Relaxed surfaces of GeMn3As4 (I-42m)

Miller indices refer to the conventional cell with roughly a = 5.7 Å, c = 11.5 Å. A slab's termination, or an adsorbate's site, needn't be the most stable one. Unless it was free, the lattice is the bulk crystal's, which may come from another functional.

A (110) slab (24 As, 6 Ge and 18 Mn atoms, net moment 70 μB), relaxed in r2SCAN with the first 16 atoms held:
48
Lattice="8.08 0 0 0 11.5898 0 0 0 24.4208" pbc="T T F"
Mn 0 0 11.18
Ge 4.04 0 11.18
As 2.061 1.422 11.18
As 6.019 1.422 11.18
Ge 0 5.795 11.18
Mn 4.04 5.795 11.18
As 1.979 7.217 11.18
As 6.101 7.217 11.18
Mn 2.02 2.897 13.2
Mn 6.06 2.897 13.2
As 0 4.373 13.159
As 4.04 4.373 13.241
Mn 2.02 8.692 13.2
Mn 6.06 8.692 13.2
As 0 10.168 13.241
As 4.04 10.168 13.159
As 1.912 1.371 7.05
As 6.185 1.444 7.05
As 2.145 7.239 7.05
As 5.952 7.166 7.05
Mn 4.053 0.994 8.182
Mn 0.013 6.789 8.182
Ge 8.071 0.605 8.282
Ge 4.031 6.4 8.282
Mn 1.845 2.824 9.062
Mn 6.229 2.832 9.1
As 8.078 4.493 9.119
Mn 2.189 8.627 9.1
Mn 5.885 8.619 9.062
As 4.038 10.288 9.119
As 4.035 4.108 9.29
As 8.075 9.902 9.29
Mn 1.997 0.054 14.243
Mn 6.037 5.849 14.243
As 4.14 1.593 14.496
As 0.1 7.388 14.496
Ge 7.086 1.891 15.326
Ge 3.046 7.686 15.326
As 1.441 2.26 15.623
Mn 0.508 4.973 15.586
As 5.481 8.054 15.623
Mn 4.548 10.768 15.586
Mn 3.635 3.819 15.726
Mn 7.675 9.614 15.726
As 6.141 4.091 16.135
As 2.101 9.885 16.135
As 6.546 0.015 16.752
As 2.506 5.81 16.752

A (001) slab (8 As, 2 Ge and 6 Mn atoms, net moment 25.7 μB), relaxed in r2SCAN with the first 6 atoms held:
16
Lattice="5.7134 0 0 0 5.7134 0 0 0 25.8698" pbc="T T F"
As 1.399 1.399 11.46
As 4.314 4.314 11.46
Mn 2.857 0 12.935
Mn 0 2.857 12.935
As 4.256 1.457 14.41
As 1.457 4.256 14.41
As 4.316 1.373 8.496
As 1.398 4.34 8.496
Mn 0 2.857 9.791
Ge 0 0 9.941
Mn 2.857 2.857 9.939
Mn 0 0 15.93
Ge 2.857 2.857 15.928
Mn 2.857 0 16.078
As 1.459 1.483 17.374
As 4.254 4.23 17.374

A (103) slab (32 As, 8 Ge and 24 Mn atoms, net moment 97.9 μB), relaxed in r2SCAN with the first 22 atoms held:
64
Lattice="10.7326 0 0 3.0415 11.0146 0 0 0 27.0813" pbc="T T F"
As 4.745 0.142 11.546
As 6.266 5.649 11.546
Ge 7.778 3.779 11.94
Ge 9.299 9.287 11.94
As 10.036 4.608 12.335
As 11.557 10.115 12.335
Mn 0.891 2.717 12.741
Mn 2.412 8.225 12.741
As 3.193 3.594 13.179
As 4.714 9.101 13.179
Mn 4.737 1.656 13.541
Mn 6.258 7.163 13.541
As 7.056 2.527 13.903
As 8.577 8.034 13.903
Mn 8.582 0.594 14.341
Mn 10.103 6.101 14.341
As 10.915 1.401 14.747
As 12.436 6.909 14.747
Ge 3.216 5.039 15.141
Ge 4.737 10.546 15.141
As 3.953 0.36 15.535
As 5.474 5.868 15.535
As 5.393 0.287 7.664
As 11.508 4.838 8.096
As 12.529 10.016 8.143
Ge 1.694 2.485 8.219
As 9.168 4.951 8.509
As 5.518 9.038 8.821
Mn 3.254 0.468 8.866
Mn 10.217 10.207 8.947
As 3.896 3.219 9.153
Mn 5.658 1.662 9.646
Ge 3.239 8.858 9.696
Mn 7.019 7.236 9.758
Mn 10.224 3.284 9.932
As 9.379 8.046 9.872
As 8.033 2.129 10.066
Mn 10.827 6.064 10.208
Mn 9.641 0.13 10.343
As 1.104 1.406 10.544
As 2.454 6.762 10.721
Mn 3.951 4.788 11.097
Mn 5.336 10.188 11.117
Mn 8.524 9.355 15.924
Mn 6.924 3.833 16.118
As 9.128 5.072 16.378
As 10.647 10.614 16.505
Mn 12.074 8.634 16.645
Mn 10.678 3.129 16.676
As 3.838 9.255 17.068
As 2.264 4.074 17.19
Mn 3.881 2.218 17.27
Ge 9.725 7.27 17.287
Ge 8.264 1.798 17.361
Mn 5.723 7.571 17.407
Mn 2.925 6.491 17.495
Mn 5.484 0.079 18.101
Mn 1.022 0.465 18.2
As 6.147 2.624 18.277
As 7.872 8.573 18.262
As 11.7 7.351 18.725
As 10.075 2.131 18.891
As 3.286 0.738 19.103
As 4.677 6.312 19.083
